Relaxed surfaces of Pd2SiGa (P21)

Miller indices refer to the conventional cell with roughly a = 4.8 Å, b = 4.8 Å, c = 4.8 Å, beta = 90.3°. A slab's termination, or an adsorbate's site, needn't be the most stable one. Unless it was free, the lattice is the bulk crystal's, which may come from another functional.

A (101) slab (6 Ga, 12 Pd and 6 Si atoms), relaxed in RPBE:
24
Lattice="4.9248 0 0 0 7.1657 0 0 0 24.1277" pbc="T T F"
Si 1.719 0.64 7.3
Ga 0.657 4.943 7.689
Pd 4.247 0.013 7.89
Pd 0.785 2.561 8.632
Pd 3.097 4.508 8.707
Ga 3.272 2.013 9.239
Pd 1.776 6.903 9.606
Si 4.168 6.243 10.157
Si 1.622 4.459 10.605
Ga 0.755 1.522 11.144
Pd 4.28 3.691 11.258
Pd 3.18 0.863 11.901
Pd 0.717 6.209 12.227
Pd 1.818 3.381 12.869
Ga 3.217 5.55 12.984
Si 4.084 2.613 13.522
Si 1.705 0.829 13.97
Pd 4.238 0.169 14.521
Ga 0.809 5.059 14.889
Pd 0.634 2.564 15.42
Pd 3.247 4.511 15.496
Pd 1.785 7.06 16.238
Ga 3.119 2.129 16.439
Si 4.181 6.432 16.828

A (101) slab with H added as an adsorbate (12 Ga, 1 H, 24 Pd and 12 Si atoms), relaxed in RPBE with the first 26 atoms held:
49
Lattice="4.9248 7.1657 0 -4.9248 7.1657 0 0 0 24.1277" pbc="T T F"
Si -3.206 7.806 6.05
Si 1.719 7.806 6.05
Ga 0.657 4.943 6.439
Ga 0.657 12.109 6.439
Pd -0.678 7.178 6.64
Pd 4.247 7.178 6.64
Pd 0.785 2.561 7.382
Pd 0.785 9.727 7.382
Pd -1.828 4.508 7.457
Pd 3.097 4.508 7.457
Ga -1.653 9.179 7.989
Ga 3.272 9.179 7.989
Pd -3.149 6.903 8.356
Pd 1.776 6.903 8.356
Si -0.757 6.243 8.907
Si 4.168 6.243 8.907
Si 1.622 4.459 9.355
Si 1.622 11.624 9.355
Ga 0.755 1.522 9.894
Ga 0.755 8.687 9.894
Pd -0.645 3.691 10.008
Pd -0.645 10.857 10.008
Pd -1.745 8.029 10.651
Pd 3.18 8.029 10.651
Pd -4.207 6.209 10.977
Pd 0.717 6.209 10.977
Pd 1.806 3.384 11.62
Pd 1.82 10.544 11.632
Ga -1.713 5.567 11.69
Ga 3.204 5.557 11.728
Si -0.826 2.615 12.265
Si -0.861 9.775 12.283
Si 1.71 7.996 12.711
Si -3.238 8.06 12.687
Pd -0.665 7.289 13.336
Pd 4.285 7.333 13.251
Ga 0.769 12.19 13.597
Ga 0.81 5.089 13.688
Pd 0.635 2.597 14.181
Pd -1.723 4.443 14.169
Pd 0.617 9.698 14.171
Pd -1.696 11.633 14.241
Pd 1.929 7.075 14.949
Pd -3.276 7.084 14.992
Ga -1.805 9.263 15.229
Ga 3.147 9.303 15.217
Si -1.074 6.332 15.522
Si 4.201 6.36 15.574
H -0.288 6.313 16.805

A (101) slab with H added as an adsorbate (12 Ga, 1 H, 24 Pd and 12 Si atoms), relaxed in RPBE with the first 26 atoms held:
49
Lattice="4.9248 7.1657 0 -4.9248 7.1657 0 0 0 24.1277" pbc="T T F"
Si -3.206 7.806 6.05
Si 1.719 7.806 6.05
Ga 0.657 4.943 6.439
Ga 0.657 12.109 6.439
Pd -0.678 7.178 6.64
Pd 4.247 7.178 6.64
Pd 0.785 2.561 7.382
Pd 0.785 9.727 7.382
Pd -1.828 4.508 7.457
Pd 3.097 4.508 7.457
Ga -1.653 9.179 7.989
Ga 3.272 9.179 7.989
Pd -3.149 6.903 8.356
Pd 1.776 6.903 8.356
Si -0.757 6.243 8.907
Si 4.168 6.243 8.907
Si 1.622 4.459 9.355
Si 1.622 11.624 9.355
Ga 0.755 1.522 9.894
Ga 0.755 8.687 9.894
Pd -0.645 3.691 10.008
Pd -0.645 10.857 10.008
Pd -1.745 8.029 10.651
Pd 3.18 8.029 10.651
Pd -4.207 6.209 10.977
Pd 0.717 6.209 10.977
Pd 1.813 3.374 11.597
Pd 1.768 10.496 11.631
Ga -1.734 5.54 11.693
Ga 3.206 5.554 11.737
Si -0.812 2.635 12.271
Si -0.863 9.809 12.319
Si -3.181 7.998 12.735
Si 1.712 8.004 12.68
Pd 4.286 7.337 13.245
Pd -0.655 7.217 13.316
Ga 0.859 12.194 13.763
Ga 0.78 5.099 13.85
Pd -1.665 4.327 14.033
Pd 0.698 2.595 14.174
Pd 0.582 9.646 14.245
Pd -1.664 11.74 14.225
Pd -3.103 7.12 14.979
Pd 1.915 7.157 14.955
Ga 3.294 9.288 15.276
Ga -1.991 9.584 15.467
Si 4.28 6.476 15.572
Si -0.58 7.578 15.679
H -0.359 6.908 17.012
